Relaxed structures: P63/mmc MnSb(10-10) on Fm-3m NaBr(100)

3 cells of MnSb(10-10) on 4 of NaBr(100), with [1-210] along [011]; the film is strained by +1.0% and −3.6% in the plane and +1.5% along its normal. The learned potential PET-MAD placed the film on the substrate, for up to three pairs of terminations. DFT then relaxed up to 6 Å on each side of the interface, with the rest of the substrate held and the rest of the film rigid, and the same atoms of each slab alone.

The interface (28 Br, 24 Mn, 28 Na and 24 Sb atoms), relaxed in r2SCAN+rVV10:
104
Lattice="4.165 0 0 0 16.6598 0 0 0 48" pbc="T T F"
Br 2.084 2.077 6.896
Br 2.084 6.242 6.896
Br 2.084 10.407 6.896
Br 2.084 14.572 6.896
Na 0.003 4.162 7.026
Na 0.003 8.327 7.026
Na 0.003 12.492 7.026
Na 0.003 16.657 7.026
Na 2.091 2.085 9.887
Br 0 4.162 9.924
Na 2.091 6.25 9.887
Br 0 8.327 9.924
Na 2.091 10.415 9.887
Br 0 12.492 9.924
Na 2.091 14.58 9.887
Br 0 16.657 9.924
Na 0 0 12.857
Br 2.083 2.083 12.857
Na 0 4.165 12.857
Br 2.083 6.247 12.857
Na 0 8.33 12.857
Br 2.083 10.412 12.857
Na 0 12.495 12.857
Br 2.083 14.577 12.857
Br 0 0 15.802
Na 2.083 2.083 15.802
Br 0 4.165 15.802
Na 2.083 6.247 15.802
Br 0 8.33 15.802
Na 2.083 10.412 15.802
Br 0 12.495 15.802
Na 2.083 14.577 15.802
Na 0 0 18.747
Br 2.083 2.083 18.747
Na 0 4.165 18.747
Br 2.083 6.247 18.747
Na 0 8.33 18.747
Br 2.083 10.412 18.747
Na 0 12.495 18.747
Br 2.083 14.577 18.747
Br 4.158 0.006 21.649
Br 4.156 12.493 21.648
Na 2.078 14.583 21.623
Na 2.074 2.097 21.674
Br 4.155 4.173 21.711
Na 2.07 6.252 21.733
Br 4.151 8.328 21.708
Na 2.063 10.409 21.675
Na 4.149 12.49 24.547
Br 2.067 14.575 24.513
Na 4.138 16.655 24.544
Br 2.055 2.031 24.613
Na 4.144 8.323 24.646
Br 2.061 10.46 24.614
Na 4.141 4.163 24.659
Br 2.057 6.246 24.73
Sb 2.221 3.479 28.043
Sb 2.22 8.989 28.044
Sb 2.221 14.563 28.061
Mn 0.137 2.118 29.217
Mn 0.137 4.808 29.226
Mn 0.137 7.659 29.226
Mn 0.136 10.349 29.217
Mn 0.137 13.215 29.235
Mn 0.137 15.911 29.235
Sb 2.219 0.685 30.319
Sb 2.219 6.233 30.313
Sb 2.218 11.781 30.319
Sb 0.129 3.459 31.646
Sb 0.129 9.008 31.646
Sb 0.129 14.563 31.651
Mn 2.211 2.061 32.765
Mn 2.211 4.854 32.766
Mn 2.211 7.612 32.766
Mn 2.211 10.405 32.765
Mn 2.211 13.165 32.767
Mn 2.211 15.961 32.766
Sb 0.128 0.68 33.956
Sb 0.128 6.233 33.956
Sb 0.128 11.787 33.956
Sb 2.21 3.457 35.164
Sb 2.21 9.01 35.164
Sb 2.21 14.563 35.164
Mn 0.128 2.068 36.372
Mn 0.128 4.845 36.372
Mn 0.128 7.622 36.372
Mn 0.128 10.398 36.372
Mn 0.128 13.175 36.372
Mn 0.128 15.951 36.372
Sb 2.21 0.68 37.581
Sb 2.21 6.233 37.581
Sb 2.21 11.787 37.581
Sb 0.128 3.457 38.789
Sb 0.128 9.01 38.789
Sb 0.128 14.563 38.789
Mn 2.21 2.068 39.997
Mn 2.21 4.845 39.997
Mn 2.21 7.622 39.997
Mn 2.21 10.398 39.997
Mn 2.21 13.175 39.997
Mn 2.21 15.951 39.997
Sb 0.128 0.68 41.205
Sb 0.128 6.233 41.205
Sb 0.128 11.787 41.205

The strained slab of P63/mmc MnSb(10-10) alone (24 Mn and 24 Sb atoms), relaxed in r2SCAN+rVV10:
48
Lattice="4.165 0 0 0 16.6598 0 0 0 26.88" pbc="T T F"
Sb 2.189 3.455 6.897
Sb 2.189 9.008 6.897
Sb 2.189 14.562 6.897
Mn 0.107 2.111 8.094
Mn 0.107 4.8 8.094
Mn 0.107 7.664 8.094
Mn 0.107 10.353 8.094
Mn 0.107 13.217 8.094
Mn 0.107 15.906 8.094
Sb 2.189 0.679 9.187
Sb 2.189 6.232 9.187
Sb 2.189 11.785 9.187
Sb 0.107 3.455 10.523
Sb 0.107 9.009 10.523
Sb 0.107 14.562 10.523
Mn 2.189 2.058 11.642
Mn 2.189 4.852 11.642
Mn 2.189 7.612 11.642
Mn 2.189 10.405 11.642
Mn 2.189 13.165 11.642
Mn 2.189 15.959 11.642
Sb 0.107 0.679 12.836
Sb 0.107 6.232 12.836
Sb 0.107 11.785 12.836
Sb 2.189 3.455 14.044
Sb 2.189 9.009 14.044
Sb 2.189 14.562 14.044
Mn 0.107 2.067 15.252
Mn 0.107 4.844 15.252
Mn 0.107 7.62 15.252
Mn 0.107 10.397 15.252
Mn 0.107 13.174 15.252
Mn 0.107 15.95 15.252
Sb 2.189 0.679 16.46
Sb 2.189 6.232 16.46
Sb 2.189 11.785 16.46
Sb 0.107 3.455 17.668
Sb 0.107 9.009 17.668
Sb 0.107 14.562 17.668
Mn 2.189 2.067 18.877
Mn 2.189 4.844 18.877
Mn 2.189 7.62 18.877
Mn 2.189 10.397 18.877
Mn 2.189 13.174 18.877
Mn 2.189 15.95 18.877
Sb 0.107 0.679 20.085
Sb 0.107 6.232 20.085
Sb 0.107 11.785 20.085
